Relaxed crystal structures

MnAl2 (I4/mmm), relaxed in PBEsol:
{"group": "I4/mmm", "cell": {"a": 3.012, "c": 8.611}, "sites": [["Mn", "2a", 0, 0, 0], ["Al", "4e", 0, 0, 0.3466]]}
